Relaxed point defects in Zr3Sc3Ni2 (Cm)

Each is one defect in a periodic cell, named by the atoms that it adds and removes. Nearby atoms may have rearranged, and its site needn't be the most stable one. Unless it was free, the lattice is the bulk crystal's, which may come from another functional.

One interstitial H atom (HNi10Sc15Zr15, net moment 1.7 μB), relaxed in r2SCAN with the lattice free:
41
Lattice="-0.4764 0 8.8734 5.5502 8.2173 0.0146 0 16.4346 0" pbc="T T T"
Zr 4.71 9.855 0.014
Ni 2.59 4.923 0.244
Ni 2.59 14.786 0.244
Ni 2.582 8.22 0.252
Ni 2.582 11.489 0.252
Ni 2.591 18.072 0.253
Sc 1.315 3.286 1.796
Sc 1.324 6.56 1.79
Sc 1.283 9.855 1.845
Sc 1.324 13.149 1.79
Sc 1.315 16.423 1.796
Sc 3.857 14.784 2.846
Sc 3.84 18.072 2.848
Sc 3.857 21.36 2.846
Sc 3.857 8.211 2.852
Sc 3.857 11.498 2.852
H 0.12 9.855 3.52
Ni 2.593 6.569 4.422
Ni 2.593 13.141 4.422
Ni 2.587 16.433 4.427
Ni 2.587 19.711 4.427
Ni 2.731 9.855 4.491
Sc 0.55 8.252 4.642
Sc 0.55 11.457 4.642
Sc 0.521 1.637 4.657
Sc 0.541 4.932 4.655
Sc 0.541 14.777 4.655
Zr 3.625 8.198 6.238
Zr 3.625 11.511 6.238
Zr 3.607 14.796 6.208
Zr 3.607 21.348 6.208
Zr 3.597 18.072 6.25
Zr 1.102 3.281 7.364
Zr 1.1 6.566 7.368
Zr 1.102 9.855 7.391
Zr 1.1 13.144 7.368
Zr 1.102 16.428 7.364
Zr 4.229 13.149 8.882
Zr 4.225 16.412 8.883
Zr 4.225 19.732 8.883
Zr 4.229 22.995 8.882
